Relaxed structures: Fm-3m CaSe(100) on P42/mnm TiO2(100)

3 cells of CaSe(100) on 4 of TiO2(100), with [001] along [001]; the film is strained by +3.3% and −0.1% in the plane and −0.4% along its normal. The learned potential PET-MAD placed the film on the substrate, for up to three pairs of terminations. DFT then relaxed up to 6 Å on each side of the interface, with the rest of the substrate held and the rest of the film rigid, and the same atoms of each slab alone.

The interface (21 Ca, 64 O, 21 Se and 32 Ti atoms), relaxed in r2SCAN+rVV10:
138
Lattice="-5.9148 0 0 -2.9574 -9.175 0 0 0 51.2" pbc="T T F"
O -5.917 -7.46 6.518
O -2.959 -7.46 6.518
O -5.917 -2.873 6.518
O -2.959 -2.873 6.518
Ti -7.397 -6.964 7.492
Ti -4.44 -6.964 7.492
Ti -4.44 -2.377 7.492
Ti -1.482 -2.377 7.492
O -5.912 -5.762 8.274
O -2.955 -5.762 8.274
O -5.912 -1.175 8.274
O -2.955 -1.175 8.274
O -7.393 -8.17 8.861
O -4.435 -8.17 8.861
O -4.435 -3.583 8.861
O -1.478 -3.583 8.861
Ti -5.925 -4.62 9.734
Ti -2.967 -4.62 9.734
Ti -5.925 -0.033 9.734
Ti -2.967 -0.033 9.734
O -7.394 -5.435 10.629
O -4.437 -5.435 10.629
O -4.437 -0.848 10.629
O -1.479 -0.848 10.629
O -5.914 -7.725 11.143
O -2.957 -7.725 11.143
O -5.914 -3.138 11.143
O -2.957 -3.138 11.143
Ti -7.393 -6.881 12.048
Ti -4.436 -6.881 12.048
Ti -4.436 -2.294 12.048
Ti -1.479 -2.294 12.048
O -5.915 -5.983 12.946
O -2.957 -5.983 12.946
O -5.915 -1.396 12.946
O -2.957 -1.396 12.946
O -7.393 -8.277 13.444
O -4.436 -8.277 13.444
O -4.436 -3.689 13.444
O -1.479 -3.689 13.444
Ti -5.915 -4.588 14.341
Ti -2.957 -4.588 14.341
Ti -2.957 0 14.341
Ti 0 0 14.341
O -7.394 -5.485 15.239
O -4.436 -5.485 15.239
O -4.436 -0.898 15.239
O -1.479 -0.898 15.239
O -5.915 -7.779 15.737
O -2.957 -7.779 15.737
O -5.915 -3.192 15.737
O -2.957 -3.192 15.737
Ti -7.393 -6.881 16.635
Ti -4.436 -6.881 16.635
Ti -4.436 -2.294 16.635
Ti -1.479 -2.294 16.635
O -5.915 -5.983 17.533
O -2.957 -5.983 17.533
O -5.915 -1.396 17.533
O -2.957 -1.396 17.533
O -7.393 -8.277 18.031
O -4.436 -8.277 18.031
O -4.436 -3.689 18.031
O -1.479 -3.689 18.031
Ti -5.915 -4.588 18.929
Ti -2.957 -4.588 18.929
Ti -2.957 0 18.929
Ti 0 0 18.929
O -4.436 -5.445 19.837
O -4.436 -0.859 19.806
O -1.478 -0.856 19.834
O -7.393 -5.451 19.88
O -5.942 -3.147 20.312
O -2.929 -3.147 20.312
O -5.946 -7.74 20.388
O -2.925 -7.74 20.388
Ti -4.435 -2.332 21.211
Ti -1.478 -2.29 21.182
Ti -7.393 -6.886 21.256
Ti -4.436 -6.914 21.296
O -5.944 -1.303 22.067
O -2.927 -1.303 22.067
O -5.887 -5.893 22.2
O -2.984 -5.893 22.201
O -4.435 -3.584 22.495
O -4.435 -8.16 22.63
O -7.393 -8.099 22.828
O -1.478 -3.491 22.777
Ti -5.949 -4.602 23.513
Ti -2.919 -4.603 23.514
Ti -5.88 -0.131 23.48
Ti -2.989 -0.131 23.48
O -4.435 -0.984 24.213
O -7.392 -5.349 24.445
O -4.435 -4.609 24.625
O -1.478 -0.468 24.56
Se -1.473 -3.186 26.836
Ca -7.386 -6.228 26.892
Ca -4.43 -3.31 26.871
Se -4.427 -6.39 26.997
Ca -1.475 -0.181 26.965
Se -4.434 -0.043 26.985
Se -4.429 -3.213 29.825
Ca -1.471 -3.212 29.829
Ca -4.429 -6.286 29.868
Se -7.386 -6.242 29.872
Se -1.471 -0.179 29.902
Ca -4.428 -0.134 29.869
Ca -7.386 -6.27 32.803
Se -4.428 -6.27 32.803
Ca -4.428 -3.212 32.803
Se -1.471 -3.212 32.803
Se -4.428 -0.153 32.803
Ca -1.471 -0.153 32.803
Se -7.386 -6.27 35.752
Ca -4.428 -6.27 35.752
Se -4.428 -3.212 35.752
Ca -1.471 -3.212 35.752
Ca -4.428 -0.153 35.752
Se -1.471 -0.153 35.752
Ca -7.386 -6.27 38.702
Se -4.428 -6.27 38.702
Ca -4.428 -3.212 38.702
Se -1.471 -3.212 38.702
Se -4.428 -0.153 38.702
Ca -1.471 -0.153 38.702
Se -7.386 -6.269 41.626
Se -4.428 -3.211 41.626
Se -1.471 -0.153 41.626
Ca -4.426 -6.267 41.668
Ca -1.468 -3.209 41.668
Ca -4.426 -0.15 41.668
Ca -7.383 -6.268 44.504
Ca -4.426 -3.21 44.504
Ca -1.468 -0.152 44.504
Se -4.426 -6.268 44.616
Se -1.469 -3.209 44.616
Se -4.426 -0.151 44.616

The strained slab of Fm-3m CaSe(100) alone (21 Ca and 21 Se atoms), relaxed in r2SCAN+rVV10:
42
Lattice="-5.9148 0 0 -2.9574 -9.175 0 0 0 32" pbc="T T F"
Se -4.427 -6.241 7.136
Se -1.469 -3.184 7.137
Se -4.427 -0.127 7.137
Ca -7.384 -6.247 7.25
Ca -4.426 -3.188 7.249
Ca -1.469 -0.13 7.25
Se -7.385 -6.244 10.126
Ca -4.427 -6.245 10.086
Se -4.428 -3.187 10.126
Ca -1.47 -3.187 10.084
Ca -4.426 -0.129 10.084
Se -1.47 -0.128 10.127
Ca -7.385 -6.246 13.05
Se -4.428 -6.246 13.05
Ca -4.428 -3.187 13.05
Se -1.47 -3.187 13.05
Se -4.428 -0.129 13.05
Ca -1.47 -0.129 13.05
Se -7.385 -6.246 16
Ca -4.428 -6.246 16
Se -4.428 -3.187 16
Ca -1.47 -3.187 16
Ca -4.428 -0.129 16
Se -1.47 -0.129 16
Ca -7.385 -6.246 18.95
Se -4.428 -6.246 18.95
Ca -4.428 -3.187 18.95
Se -1.47 -3.187 18.95
Se -4.428 -0.129 18.95
Ca -1.47 -0.129 18.95
Se -7.385 -6.245 21.873
Ca -4.425 -6.243 21.916
Se -4.428 -3.187 21.873
Ca -1.468 -3.184 21.916
Ca -4.425 -0.126 21.916
Se -1.47 -0.128 21.873
Ca -7.383 -6.244 24.752
Ca -4.425 -3.185 24.752
Ca -1.468 -0.127 24.752
Se -4.426 -6.243 24.864
Se -1.468 -3.185 24.864
Se -4.426 -0.126 24.864
